Relaxed structures from a DFT study of Cu at the coincidence interface of Ru(0001) with N-terminated TiN(111)

They can include metastable forms and reference structures, such as a clean host or a free molecule. Learned potentials proposed many of the starting structures, and made any amorphous part.

A periodic cell (CuN52Ru95Ti39), relaxed in r2SCAN with the first 42 atoms held:
187
Lattice="10.8172 0 0 -5.4086 9.368 0 0 0 21.232" pbc="T T T"
Ti 9.142 0.447 17.533
Ti 2.053 4.12 17.533
Ti -0.006 6.266 17.526
Ti 2.904 6.96 17.526
Ti -2.039 8.423 17.533
Ti 0.849 9.133 17.526
Ti 4.146 1.973 17.613
Ti 7.047 2.635 17.568
Ti -0.863 3.334 17.613
Ti 4.995 4.84 17.568
Ti -2.886 5.515 17.568
Ti 5.872 7.684 17.613
Ti 1.249 1.207 17.658
N 6.658 4.33 18.434
N 5.812 1.442 18.498
N 8.687 2.13 18.496
N 3.737 3.673 18.496
N -1.236 5.042 18.498
N 4.58 6.506 18.498
N -3.269 7.188 18.496
N 1.652 5.78 18.646
N -0.401 7.94 18.646
N 2.496 8.638 18.646
N 2.963 0.699 18.653
N 0.832 2.946 18.653
N 5.36 9.345 18.653
Ru 1.287 4.35 20.306
Ru -1.457 8.971 20.306
Ru 3.917 9.037 20.306
Ru 2.669 1.918 20.371
Ru 5.381 1.933 20.412
Ru 8.085 2.048 20.424
Ru -0.076 2.082 20.371
Ru 3.967 4.235 20.424
Ru 6.658 4.33 20.426
Ru -1.445 4.423 20.412
Ru 2.571 6.641 20.393
Ru 5.22 6.634 20.412
Ru -2.897 6.708 20.424
Ru -0.116 6.714 20.393
Ru -4.254 8.991 20.371
Ru 1.291 9.004 20.393
Ru -0.107 0.436 1.21
Ru 2.591 0.419 1.213
Ru 5.295 0.416 1.227
Ru 8.013 0.431 1.211
Ru -1.44 2.777 1.241
Ru 1.259 2.768 1.211
Ru 3.95 2.754 1.243
Ru -2.814 5.113 1.25
Ru -0.088 5.109 1.222
Ru 2.602 5.106 1.212
Ru 5.307 5.104 1.25
Ru -4.176 7.466 1.239
Ru -1.461 7.457 1.214
Ru 1.248 7.454 1.209
Ru 3.948 7.469 1.233
Ru 6.661 2.775 1.252
Ru 1.254 4.332 3.344
Ru -0.107 6.675 3.343
Ru 2.601 6.672 3.346
Ru -1.458 9.009 3.346
Ru 3.946 9.02 3.347
Ru -0.1 1.991 3.36
Ru 2.602 1.983 3.363
Ru 5.313 1.984 3.363
Ru 8.009 1.993 3.356
Ru -1.457 4.341 3.358
Ru 3.957 4.329 3.37
Ru 6.658 4.33 3.364
Ru -2.812 6.671 3.355
Ru 5.296 6.668 3.361
Ru -4.167 9.013 3.372
Ru 1.252 9.015 3.357
Ru -0.108 0.423 5.506
Ru 2.598 0.433 5.504
Ru 5.301 0.431 5.528
Ru 8.002 0.429 5.514
Ru -1.459 2.763 5.5
Ru 1.24 2.77 5.499
Ru 3.946 2.778 5.505
Ru 6.646 2.776 5.51
Ru -2.809 5.106 5.51
Ru -0.105 5.108 5.52
Ru 2.596 5.116 5.51
Ru 5.311 5.119 5.514
Ru -4.154 7.457 5.497
Ru -1.453 7.455 5.514
Ru 1.245 7.456 5.511
Ru 3.956 7.456 5.537
Ru -0.11 1.985 7.604
Ru 2.594 1.994 7.609
Ru 7.981 2.002 7.636
Ru -1.469 4.322 7.648
Ru 1.247 4.325 7.614
Ru 3.972 4.358 7.646
Ru -2.803 6.644 7.632
Ru -0.096 6.669 7.648
Ru 2.604 6.693 7.637
Ru 5.307 6.671 7.649
Ru -4.158 9.011 7.615
Ru -1.467 9.015 7.617
Ru 3.94 9.003 7.631
Ru 5.3 1.999 7.653
Ru 6.649 4.331 7.681
Ru 1.242 9.004 7.667
Ru -0.075 0.38 9.663
Ru 7.98 0.398 9.725
Ru 2.624 0.482 9.662
Ru 5.284 0.464 9.711
Ru -1.502 2.658 9.686
Ru 1.187 2.769 9.653
Ru 3.878 2.865 9.687
Ru -0.141 5.083 9.699
Ru 2.54 5.148 9.68
Ru -4.013 7.458 9.697
Ru -1.409 7.474 9.673
Ru 6.58 2.729 9.78
Ru -2.74 5.061 9.79
Ru 5.293 5.187 9.825
Ru 1.208 7.449 9.768
Cu 3.987 7.452 9.764
N 6.668 4.331 11.316
N 5.853 1.427 11.481
N -1.232 5.09 11.478
N 1.664 5.801 11.462
N 4.551 6.49 11.475
N -0.379 7.941 11.453
N 2.477 8.638 11.473
N 10.789 0.023 11.622
N 2.919 0.692 11.632
N 8.78 2.167 11.58
N 0.866 2.911 11.631
N 3.74 3.574 11.579
N -3.342 7.241 11.59
Ti 7.525 0.966 12.541
Ti -0.388 1.718 12.519
Ti 2.516 2.381 12.511
Ti 5.431 3.087 12.504
Ti 8.358 3.882 12.494
Ti 0.432 4.602 12.542
Ti 3.314 5.272 12.512
Ti 6.205 6.013 12.471
Ti -1.658 6.775 12.533
Ti 4.134 8.16 12.521
Ti -3.776 8.899 12.511
Ti 4.602 0.231 12.554
Ti 1.26 7.461 12.583
N 4.171 1.935 13.848
N 7.074 2.659 13.811
N -0.837 3.376 13.844
N 5.008 4.81 13.807
N -2.911 5.526 13.808
N 0 6.253 13.826
N 2.922 6.97 13.825
N 5.829 7.682 13.843
N 0.838 9.139 13.832
N 9.157 0.477 13.854
N 1.25 1.208 13.897
N 2.08 4.098 13.852
N -2.068 8.419 13.855
Ti 5.825 1.428 15.039
Ti 8.73 2.166 15.037
Ti 3.748 3.62 15.038
Ti 6.665 4.329 15.003
Ti -1.225 5.058 15.037
Ti 1.671 5.795 15.041
Ti 4.567 6.506 15.03
Ti -3.316 7.207 15.036
Ti -0.394 7.916 15.045
Ti 2.478 8.647 15.043
Ti 10.813 0.001 15.073
Ti 2.922 0.729 15.071
Ti 0.828 2.894 15.073
N 7.497 0.964 16.241
N 5.408 3.129 16.21
N 8.327 3.85 16.212
N 3.326 5.289 16.237
N 6.243 6.016 16.209
N -1.661 6.739 16.24
N 4.581 0.247 16.257
N -0.402 1.688 16.285
N 2.492 2.4 16.284
N 0.419 4.573 16.255
N 1.252 7.453 16.265
N 4.162 8.172 16.255
N -3.747 8.905 16.283

A periodic cell (CuN52Ru95Ti39), relaxed in r2SCAN with the first 42 atoms held:
187
Lattice="10.8172 0 0 -5.4086 9.368 0 0 0 21.232" pbc="T T T"
Ti 9.142 0.447 17.533
Ti 2.053 4.12 17.533
Ti -0.006 6.266 17.526
Ti 2.904 6.96 17.526
Ti -2.039 8.423 17.533
Ti 0.849 9.133 17.526
Ti 4.146 1.973 17.613
Ti 7.047 2.635 17.568
Ti -0.863 3.334 17.613
Ti 4.995 4.84 17.568
Ti -2.886 5.515 17.568
Ti 5.872 7.684 17.613
Ti 1.249 1.207 17.658
N 6.658 4.33 18.434
N 5.812 1.442 18.498
N 8.687 2.13 18.496
N 3.737 3.673 18.496
N -1.236 5.042 18.498
N 4.58 6.506 18.498
N -3.269 7.188 18.496
N 1.652 5.78 18.646
N -0.401 7.94 18.646
N 2.496 8.638 18.646
N 2.963 0.699 18.653
N 0.832 2.946 18.653
N 5.36 9.345 18.653
Ru 1.287 4.35 20.306
Ru -1.457 8.971 20.306
Ru 3.917 9.037 20.306
Ru 2.669 1.918 20.371
Ru 5.381 1.933 20.412
Ru 8.085 2.048 20.424
Ru -0.076 2.082 20.371
Ru 3.967 4.235 20.424
Ru 6.658 4.33 20.426
Ru -1.445 4.423 20.412
Ru 2.571 6.641 20.393
Ru 5.22 6.634 20.412
Ru -2.897 6.708 20.424
Ru -0.116 6.714 20.393
Ru -4.254 8.991 20.371
Ru 1.291 9.004 20.393
Ru -0.107 0.442 1.224
Ru 2.591 0.424 1.209
Ru 5.292 0.421 1.224
Ru 8.012 0.437 1.211
Ru -1.442 2.781 1.24
Ru 1.257 2.772 1.208
Ru 3.946 2.757 1.243
Ru -0.09 5.113 1.223
Ru 2.6 5.111 1.214
Ru -4.177 7.469 1.239
Ru -1.462 7.46 1.212
Ru 1.246 7.458 1.209
Ru 3.947 7.474 1.224
Ru 6.661 2.78 1.253
Ru -2.818 5.117 1.25
Ru 5.304 5.112 1.254
Ru 1.252 4.342 3.344
Ru -0.111 6.684 3.341
Ru 2.598 6.68 3.343
Ru -1.462 9.019 3.342
Ru 1.247 9.027 3.343
Ru 3.942 9.03 3.345
Ru -0.105 2.003 3.364
Ru 2.599 1.992 3.374
Ru 5.309 1.994 3.362
Ru 8.008 2.002 3.368
Ru 3.953 4.337 3.361
Ru 6.653 4.341 3.368
Ru -1.461 4.352 3.358
Ru -2.817 6.681 3.356
Ru 5.29 6.68 3.374
Ru -4.17 9.024 3.361
Ru -0.11 0.439 5.513
Ru 2.593 0.448 5.498
Ru 5.292 0.45 5.518
Ru 7.998 0.444 5.512
Ru -1.463 2.784 5.498
Ru 1.235 2.789 5.495
Ru 3.937 2.793 5.507
Ru 6.642 2.795 5.515
Ru -2.818 5.123 5.506
Ru -0.111 5.127 5.519
Ru 2.592 5.136 5.516
Ru 5.303 5.142 5.519
Ru -4.165 7.471 5.5
Ru -1.461 7.471 5.514
Ru 1.241 7.471 5.513
Ru 3.946 7.476 5.524
Ru -0.122 1.978 7.617
Ru 2.577 2.011 7.618
Ru 5.293 2.027 7.645
Ru 7.98 2.021 7.642
Ru -1.474 4.351 7.642
Ru 1.245 4.354 7.612
Ru 3.965 4.375 7.641
Ru -2.816 6.668 7.636
Ru -0.106 6.69 7.644
Ru -4.174 9.044 7.614
Ru -1.472 9.033 7.612
Ru 1.225 9.032 7.646
Ru 3.946 9.057 7.624
Ru 6.643 4.359 7.68
Ru 2.591 6.71 7.653
Ru 5.295 6.708 7.678
Ru 7.946 0.42 9.698
Ru 2.647 0.494 9.667
Ru 5.281 0.502 9.684
Ru -1.513 2.703 9.7
Ru 1.181 2.805 9.655
Ru 3.87 2.884 9.685
Ru -0.146 5.103 9.697
Ru 2.54 5.178 9.686
Ru -4.04 7.477 9.7
Ru -1.411 7.497 9.688
Ru 1.227 7.483 9.72
Cu -0.072 0.409 9.757
Ru 6.562 2.766 9.788
Ru -2.748 5.086 9.766
Ru 5.281 5.238 9.811
Ru 3.938 7.489 9.754
N 6.651 4.326 11.313
N 2.514 8.605 11.438
N 5.862 1.41 11.478
N -1.23 5.076 11.483
N 1.66 5.775 11.486
N 4.552 6.476 11.476
N -0.382 7.921 11.473
N 2.913 0.68 11.63
N 8.778 2.136 11.559
N 0.863 2.893 11.624
N 3.737 3.556 11.591
N -3.343 7.23 11.586
N 5.389 9.358 11.625
Ti 4.603 0.215 12.537
Ti 7.536 0.934 12.539
Ti -0.392 1.683 12.506
Ti 2.51 2.361 12.512
Ti 5.43 3.071 12.496
Ti 8.354 3.86 12.468
Ti 0.437 4.583 12.543
Ti 3.315 5.248 12.522
Ti 6.216 6.005 12.502
Ti -1.666 6.753 12.528
Ti -3.783 8.882 12.522
Ti 1.255 7.439 12.573
Ti 4.152 8.156 12.569
N 4.175 1.923 13.847
N 7.075 2.645 13.802
N -0.838 3.359 13.839
N 5.006 4.8 13.811
N -2.91 5.51 13.805
N 0.002 6.24 13.827
N 2.92 6.956 13.831
N 5.833 7.669 13.85
N 0.841 9.126 13.825
N 9.158 0.468 13.853
N 1.255 1.199 13.898
N 2.076 4.084 13.857
N -2.064 8.409 13.856
Ti 5.828 1.418 15.035
Ti 8.733 2.154 15.035
Ti 3.75 3.612 15.038
Ti 6.664 4.318 15.001
Ti -1.228 5.048 15.031
Ti 1.674 5.788 15.041
Ti 4.567 6.495 15.041
Ti -3.315 7.2 15.04
Ti -0.39 7.909 15.039
Ti 2.478 8.638 15.045
Ti 2.928 0.721 15.075
Ti 0.828 2.884 15.073
Ti 5.412 9.36 15.071
N 7.498 0.958 16.239
N 5.41 3.12 16.21
N 8.329 3.841 16.209
N 3.327 5.283 16.24
N 6.246 6.007 16.21
N -1.659 6.732 16.237
N 4.583 0.241 16.255
N -0.401 1.683 16.285
N 2.492 2.393 16.284
N 0.417 4.567 16.253
N 1.252 7.447 16.265
N 4.163 8.166 16.257
N -3.745 8.899 16.285

A periodic cell (CuN52Ru95Ti39), relaxed in r2SCAN with the first 42 atoms held:
187
Lattice="10.8172 0 0 -5.4086 9.368 0 0 0 21.232" pbc="T T T"
Ti 9.142 0.447 17.533
Ti 2.053 4.12 17.533
Ti -0.006 6.266 17.526
Ti 2.904 6.96 17.526
Ti -2.039 8.423 17.533
Ti 0.849 9.133 17.526
Ti 4.146 1.973 17.613
Ti 7.047 2.635 17.568
Ti -0.863 3.334 17.613
Ti 4.995 4.84 17.568
Ti -2.886 5.515 17.568
Ti 5.872 7.684 17.613
Ti 1.249 1.207 17.658
N 6.658 4.33 18.434
N 5.812 1.442 18.498
N 8.687 2.13 18.496
N 3.737 3.673 18.496
N -1.236 5.042 18.498
N 4.58 6.506 18.498
N -3.269 7.188 18.496
N 1.652 5.78 18.646
N -0.401 7.94 18.646
N 2.496 8.638 18.646
N 2.963 0.699 18.653
N 0.832 2.946 18.653
N 5.36 9.345 18.653
Ru 1.287 4.35 20.306
Ru -1.457 8.971 20.306
Ru 3.917 9.037 20.306
Ru 2.669 1.918 20.371
Ru 5.381 1.933 20.412
Ru 8.085 2.048 20.424
Ru -0.076 2.082 20.371
Ru 3.967 4.235 20.424
Ru 6.658 4.33 20.426
Ru -1.445 4.423 20.412
Ru 2.571 6.641 20.393
Ru 5.22 6.634 20.412
Ru -2.897 6.708 20.424
Ru -0.116 6.714 20.393
Ru -4.254 8.991 20.371
Ru 1.291 9.004 20.393
Ru -0.108 0.436 1.21
Ru 2.595 0.42 1.211
Ru 5.293 0.415 1.223
Ru 8.014 0.43 1.212
Ru -1.441 2.776 1.246
Ru 1.258 2.768 1.21
Ru 3.95 2.753 1.245
Ru -0.087 5.107 1.222
Ru 2.601 5.106 1.212
Ru -4.174 7.463 1.246
Ru -1.46 7.457 1.212
Ru 1.248 7.453 1.21
Ru 3.948 7.469 1.222
Ru 6.661 2.776 1.253
Ru -2.815 5.112 1.252
Ru 5.308 5.104 1.252
Ru 1.254 4.332 3.344
Ru -0.106 6.673 3.347
Ru 2.601 6.67 3.347
Ru -1.456 9.008 3.344
Ru 1.251 9.015 3.347
Ru 3.948 9.017 3.343
Ru -0.102 1.993 3.358
Ru 2.605 1.983 3.358
Ru 5.313 1.98 3.36
Ru 8.011 1.99 3.357
Ru -1.453 4.341 3.36
Ru 3.955 4.327 3.357
Ru 6.658 4.33 3.376
Ru -2.811 6.671 3.357
Ru 5.295 6.669 3.359
Ru -4.166 9.012 3.357
Ru -0.103 0.422 5.493
Ru 2.603 0.433 5.493
Ru 5.299 0.432 5.526
Ru 8.007 0.424 5.514
Ru -1.46 2.765 5.509
Ru 1.241 2.771 5.494
Ru 3.948 2.774 5.508
Ru 6.647 2.786 5.488
Ru -2.819 5.096 5.489
Ru -0.105 5.106 5.526
Ru 2.597 5.115 5.514
Ru 5.323 5.112 5.488
Ru -4.156 7.454 5.509
Ru -1.453 7.454 5.514
Ru 1.247 7.454 5.51
Ru 3.957 7.456 5.526
Ru -0.105 1.978 7.604
Ru 2.592 1.993 7.605
Ru 7.978 2.007 7.633
Ru 1.255 4.325 7.62
Ru 3.985 4.346 7.634
Ru -2.811 6.637 7.633
Ru -0.091 6.67 7.648
Ru 2.594 6.686 7.649
Ru -4.152 9.019 7.605
Ru -1.464 9.01 7.62
Ru 1.239 9.003 7.648
Ru 3.953 9.023 7.621
Ru 5.307 2.01 7.657
Ru -1.477 4.322 7.657
Cu 6.656 4.33 7.72
Ru 5.32 6.658 7.658
Ru -0.069 0.377 9.661
Ru 7.996 0.376 9.681
Ru 2.626 0.48 9.661
Ru 5.284 0.458 9.692
Ru -1.5 2.658 9.675
Ru 1.188 2.766 9.661
Ru 3.878 2.861 9.674
Ru -0.123 5.077 9.692
Ru 2.559 5.147 9.68
Ru -4.045 7.47 9.675
Ru -1.408 7.47 9.679
Ru 1.245 7.453 9.744
Ru 3.988 7.456 9.695
Ru 6.564 2.708 9.912
Ru -2.71 5.06 9.914
Ru 5.297 5.223 9.916
N 6.658 4.328 11.256
N 5.857 1.443 11.463
N -1.258 5.08 11.464
N 1.652 5.789 11.467
N 4.559 6.468 11.464
N -0.391 7.938 11.465
N 2.491 8.63 11.464
N 10.784 0.019 11.629
N 2.921 0.691 11.629
N 8.785 2.183 11.579
N 0.861 2.913 11.629
N 3.735 3.561 11.58
N -3.362 7.247 11.579
Ti 4.604 0.232 12.547
Ti 7.539 0.956 12.52
Ti -0.392 1.712 12.507
Ti 2.507 2.377 12.508
Ti 5.404 3.089 12.547
Ti 8.36 3.865 12.547
Ti 0.419 4.601 12.547
Ti 3.298 5.253 12.519
Ti 6.213 6.038 12.546
Ti -1.677 6.78 12.521
Ti 4.136 8.158 12.548
Ti -3.775 8.902 12.507
Ti 1.25 7.453 12.576
N 9.157 0.473 13.849
N 4.171 1.936 13.845
N 7.073 2.656 13.81
N -0.842 3.373 13.845
N 2.069 4.095 13.85
N 5.001 4.809 13.81
N -2.917 5.527 13.81
N -0.008 6.254 13.821
N 2.917 6.963 13.822
N 5.828 7.681 13.844
N -2.068 8.423 13.85
N 0.84 9.141 13.822
N 1.249 1.208 13.898
Ti 5.832 1.43 15.036
Ti 8.726 2.162 15.037
Ti 3.746 3.623 15.037
Ti 6.658 4.33 15.019
Ti -1.236 5.065 15.036
Ti 1.67 5.798 15.039
Ti 4.56 6.496 15.036
Ti -3.316 7.205 15.037
Ti -0.394 7.915 15.04
Ti 2.472 8.645 15.04
Ti 2.926 0.734 15.069
Ti 0.82 2.897 15.069
Ti 5.409 9.36 15.069
N 7.497 0.96 16.241
N 5.406 3.126 16.214
N 8.326 3.848 16.214
N 3.32 5.289 16.241
N 6.242 6.017 16.214
N -1.659 6.742 16.241
N 4.581 0.247 16.253
N -0.402 1.684 16.284
N 2.487 2.399 16.283
N 0.415 4.573 16.253
N 1.249 7.453 16.264
N 4.16 8.171 16.254
N -3.746 8.908 16.283

A slab (CuN52Ru96Ti39), relaxed in r2SCAN with the first 42 atoms held:
188
Lattice="10.8172 0 0 -5.4086 9.368 0 0 0 32.32" pbc="T T F"
Ti 9.144 0.447 12.426
Ti 2.055 4.119 12.426
Ti -0.004 6.265 12.419
Ti 2.906 6.959 12.419
Ti -2.037 8.423 12.426
Ti 0.85 9.132 12.419
Ti 4.148 1.972 12.506
Ti 7.049 2.635 12.461
Ti -0.861 3.333 12.506
Ti 4.997 4.84 12.461
Ti -2.885 5.514 12.461
Ti 5.874 7.683 12.506
Ti 1.251 1.207 12.551
N 6.66 4.33 13.327
N 5.814 1.442 13.391
N 8.689 2.129 13.389
N 3.739 3.672 13.389
N -1.234 5.041 13.391
N 4.582 6.506 13.391
N -3.267 7.187 13.389
N 2.965 0.698 13.546
N 0.834 2.946 13.546
N 1.654 5.78 13.539
N -0.399 7.939 13.539
N 2.498 8.637 13.539
N 5.362 9.345 13.546
Ru 1.289 4.349 15.199
Ru -1.455 8.971 15.199
Ru 3.919 9.037 15.199
Ru 2.671 1.917 15.264
Ru 5.382 1.933 15.306
Ru 8.087 2.047 15.318
Ru -0.074 2.081 15.264
Ru 3.969 4.234 15.318
Ru 6.66 4.33 15.319
Ru -1.444 4.422 15.306
Ru 2.573 6.64 15.287
Ru 5.222 6.634 15.306
Ru -2.895 6.707 15.318
Ru -0.114 6.713 15.287
Ru -4.252 8.99 15.264
Ru 1.293 9.004 15.287
Cu 9.165 0.488 5.492
N 2.517 8.668 6.449
N 10.806 0.012 6.463
N 2.904 0.726 6.509
N 5.825 1.445 6.514
N 8.749 2.147 6.455
N 0.833 2.884 6.525
N 3.744 3.607 6.502
N 6.666 4.324 6.492
N -1.245 5.044 6.498
N 1.669 5.775 6.494
N 4.583 6.495 6.514
N -3.327 7.217 6.5
N -0.413 7.935 6.495
Ti 8.328 3.84 7.247
Ti 1.255 7.46 7.238
Ti 4.562 0.237 7.273
Ti 7.437 0.983 7.329
Ti 2.51 2.407 7.285
Ti 5.407 3.139 7.266
Ti 0.422 4.582 7.271
Ti 3.328 5.284 7.266
Ti 6.259 6.003 7.264
Ti -1.661 6.728 7.258
Ti 4.178 8.124 7.338
Ti -3.749 8.891 7.265
Ti -0.375 1.724 7.35
N 9.162 0.486 8.81
N 1.242 1.206 8.807
N 4.152 1.929 8.793
N 7.083 2.644 8.777
N -0.829 3.357 8.787
N 2.083 4.089 8.792
N 5 4.802 8.783
N -2.914 5.529 8.776
N 0.004 6.249 8.768
N 2.921 6.978 8.77
N 5.827 7.702 8.786
N -2.082 8.419 8.785
N 0.841 9.137 8.769
Ti 5.801 1.434 9.93
Ti 8.74 2.151 9.938
Ti 3.738 3.616 9.923
Ti 6.663 4.326 9.892
Ti -1.224 5.041 9.918
Ti 1.674 5.789 9.911
Ti 4.58 6.505 9.932
Ti -3.314 7.217 9.919
Ti -0.404 7.922 9.909
Ti 2.488 8.652 9.926
Ti 0.004 0.005 9.964
Ti 2.907 0.732 9.951
Ti 0.836 2.891 9.96
N 4.576 0.24 11.142
N 7.489 0.963 11.131
N 5.407 3.123 11.109
N 8.33 3.85 11.108
N 0.424 4.574 11.142
N 3.328 5.292 11.127
N 6.244 6.015 11.107
N -1.658 6.734 11.121
N 1.248 7.451 11.14
N 4.161 8.174 11.148
N -0.403 1.691 11.181
N 2.495 2.399 11.176
N -3.745 8.899 11.176
Ru -0.107 0.437 17.336
Ru 2.592 0.418 17.337
Ru 5.293 0.414 17.346
Ru 8.015 0.43 17.336
Ru 1.26 2.765 17.336
Ru -0.087 5.106 17.346
Ru 2.601 5.103 17.336
Ru -1.462 7.456 17.336
Ru 1.248 7.452 17.334
Ru 3.947 7.468 17.346
Ru 3.95 2.749 17.364
Ru -1.438 2.775 17.364
Ru 6.662 2.775 17.373
Ru -2.816 5.112 17.373
Ru 5.308 5.103 17.373
Ru -4.175 7.464 17.364
Ru -0.1 1.99 19.491
Ru 2.6 1.979 19.491
Ru 5.31 1.982 19.484
Ru 8.012 1.992 19.484
Ru -1.457 4.336 19.484
Ru 1.253 4.325 19.472
Ru 3.955 4.321 19.485
Ru 6.656 4.328 19.495
Ru -2.817 6.67 19.485
Ru -0.108 6.67 19.466
Ru 2.601 6.667 19.466
Ru 5.297 6.666 19.484
Ru -4.168 9.014 19.491
Ru -1.462 9.008 19.472
Ru 1.249 9.014 19.466
Ru 3.95 9.018 19.471
Ru -0.11 0.424 21.64
Ru 2.597 0.424 21.64
Ru 5.301 0.422 21.637
Ru 8.005 0.422 21.632
Ru -1.458 2.767 21.634
Ru 1.244 2.769 21.64
Ru 3.947 2.765 21.634
Ru 6.653 2.765 21.638
Ru -2.811 5.111 21.639
Ru -0.106 5.112 21.637
Ru 2.593 5.11 21.632
Ru 5.298 5.109 21.638
Ru -4.166 7.453 21.634
Ru -1.458 7.453 21.632
Ru 1.244 7.451 21.626
Ru 3.945 7.452 21.636
Ru -0.11 1.985 23.771
Ru 2.593 1.985 23.771
Ru 5.297 1.985 23.768
Ru 8.003 1.985 23.768
Ru -1.462 4.327 23.768
Ru 1.241 4.328 23.766
Ru 3.945 4.327 23.768
Ru 6.65 4.328 23.77
Ru -2.815 6.671 23.768
Ru -0.111 6.671 23.767
Ru 2.593 6.669 23.767
Ru 5.297 6.67 23.769
Ru -4.167 9.012 23.771
Ru -1.463 9.012 23.766
Ru 1.242 9.011 23.767
Ru 3.945 9.012 23.766
Ru -0.109 0.424 25.816
Ru 2.594 0.426 25.816
Ru 5.301 0.422 25.813
Ru 8.002 0.423 25.813
Ru -1.462 2.767 25.813
Ru 1.241 2.766 25.816
Ru 3.946 2.765 25.812
Ru 6.651 2.765 25.811
Ru -2.814 5.109 25.812
Ru -0.11 5.112 25.814
Ru 2.593 5.109 25.813
Ru 5.297 5.109 25.812
Ru 3.943 7.45 25.814
Ru -4.168 7.451 25.813
Ru -1.461 7.451 25.813
Ru 1.242 7.45 25.811
